Relaxed point defects in YbZn2As2 (P-3m1)

Each is one defect in a periodic cell, named by the atoms that it adds and removes. Nearby atoms may have rearranged, and its site needn't be the most stable one. Unless it was free, the lattice is the bulk crystal's, which may come from another functional.

One Zn vacancy (As20Yb10Zn19, net moment 1.9 μB), relaxed in r2SCAN:
49
Lattice="6.2307 -3.5973 6.8161 8.3076 0 -6.8161 4.1538 7.1946 6.8161" pbc="T T T"
Zn 10.404 -1.157 -4.361
Zn 6.345 1.274 -2.62
Zn 10.251 1.267 -2.622
As 10.383 -1.176 -1.762
As 8.301 2.399 -1.652
Yb 14.519 -3.558 0.031
Yb 4.154 0.013 0.008
Yb 8.314 0.02 -0.013
Yb 12.474 -0.012 0.028
Yb 6.235 3.589 -0.012
Yb 10.361 3.59 -0.003
As 8.281 -2.401 1.726
As 12.451 -2.388 1.71
As 2.067 1.202 1.708
As 6.247 1.198 1.744
As 14.53 1.194 1.709
As 12.435 4.828 1.74
As 10.397 1.195 1.757
As 8.286 4.785 1.75
Zn 6.214 -1.199 2.481
Zn 10.396 -1.244 2.465
Zn 4.124 2.351 2.465
Zn 8.318 2.388 2.498
Zn 12.511 2.417 2.462
Zn 10.341 6.051 2.465
Zn 14.534 1.057 4.195
Zn 8.312 -2.387 4.315
Zn 6.203 1.214 4.322
Zn 10.392 1.191 4.329
Zn 4.135 4.79 4.323
Zn 8.312 4.809 4.33
Zn 12.457 4.796 4.318
As 6.217 -1.198 5.055
As 10.395 -1.209 5.064
As 4.116 2.386 5.065
As 8.295 2.396 5.08
As 12.479 2.384 5.06
As 16.59 2.386 5.06
As 6.218 6.005 5.08
As 10.386 6.023 5.064
Yb 8.273 -0.024 6.847
Yb 6.205 3.592 6.831
Yb 10.388 3.593 6.788
Yb 14.537 3.599 6.811
As 8.314 4.79 8.533
As 10.372 1.188 8.553
Zn 8.256 2.392 9.274
Zn 12.439 2.394 9.315
Zn 8.284 4.782 11.122
